Relaxed structures: In0.3125Ga0.6875P/In0.3125Al0.6875P on Al0.75Ga0.25As(001)

Each layer is strained to the substrate's lattice, and an alloy is one quasirandom cell.

A superlattice of the two layers (Al15Ga15In18P48), relaxed in r2SCAN:
96
Lattice="8.0073 0 0 0 8.0073 0 0 0 33.0288" pbc="T T T"
In 0.056 7.966 0.701
In 0.047 4.039 0.762
Ga 3.947 4.047 0.786
In 3.95 7.977 0.755
P 5.911 4.098 2.101
P 6.021 7.913 2.16
P 2.086 4.022 2.264
P 1.988 7.999 2.325
In 5.994 2.016 3.532
Ga 5.992 5.994 3.503
Ga 2.013 2.015 3.587
Ga 2.013 5.999 3.596
P 7.974 5.991 4.844
P 4.036 6.008 4.861
P 0.081 2.011 4.951
P 3.921 2 4.969
Ga 4.01 4.037 6.199
Ga 8 4.033 6.197
Ga 4.01 7.974 6.202
Ga 7.999 7.972 6.2
P 5.99 0.002 7.535
P 6.007 4.003 7.515
P 2 4.109 7.452
P 2.012 7.902 7.471
Ga 2.012 5.993 8.836
Ga 5.995 5.994 8.837
In 2.016 2.013 8.854
Ga 5.992 2.016 8.852
P 0.01 6.017 10.099
P 7.903 1.984 10.212
P 3.994 5.92 10.16
P 4.107 2.098 10.276
Ga 4.013 4.047 11.62
In 8.006 4.038 11.643
In 4.012 7.976 11.637
In 8.006 7.966 11.698
P 2.11 4 13.048
P 5.901 4.119 13.029
P 2.036 0.011 13.193
P 5.979 7.892 13.179
Ga 2.054 2.049 14.445
Ga 2.046 5.966 14.407
In 5.963 2.046 14.472
Ga 5.959 5.957 14.49
P 0.03 5.966 15.669
P 0.116 2.028 15.774
P 3.965 5.897 15.816
P 3.894 2.108 15.923
In 0.062 7.967 17.207
In 0.057 4.034 17.274
Al 3.952 4.035 17.286
In 3.951 7.973 17.264
P 5.913 4.099 18.607
P 6.025 7.913 18.671
P 2.1 4.019 18.779
P 1.99 7.998 18.843
In 5.996 2.016 20.048
Al 5.996 5.993 20.015
Al 2.015 2.014 20.093
Al 2.015 5.996 20.106
P 4.039 6.007 21.374
P 7.976 5.992 21.356
P 0.088 2.009 21.471
P 3.918 2 21.49
Al 4.015 4.035 22.715
Al 7.998 4.032 22.711
Al 4.014 7.975 22.717
Al 7.998 7.973 22.714
P 6.009 4.002 24.036
P 2.001 4.115 23.96
P 2.011 7.896 23.978
P 5.995 0 24.053
In 2.016 2.011 25.363
Al 5.994 2.012 25.369
Al 2.013 5.995 25.363
Al 5.995 5.994 25.36
P 0.008 6.02 26.617
P 7.905 1.984 26.73
P 3.996 5.91 26.678
P 4.108 2.095 26.791
Al 4.009 4.037 28.141
In 8.006 4.037 28.168
In 0 7.97 28.224
In 4.008 7.973 28.156
P 5.896 4.126 29.55
P 2.112 4.001 29.578
P 2.038 0.01 29.729
P 5.975 7.897 29.703
Al 2.04 5.965 30.935
Al 2.046 2.05 30.968
In 5.956 2.053 30.997
Al 5.959 5.961 31.015
P 0.026 5.971 32.179
P 0.111 2.027 32.295
P 3.963 5.9 32.331
P 3.886 2.116 32.448
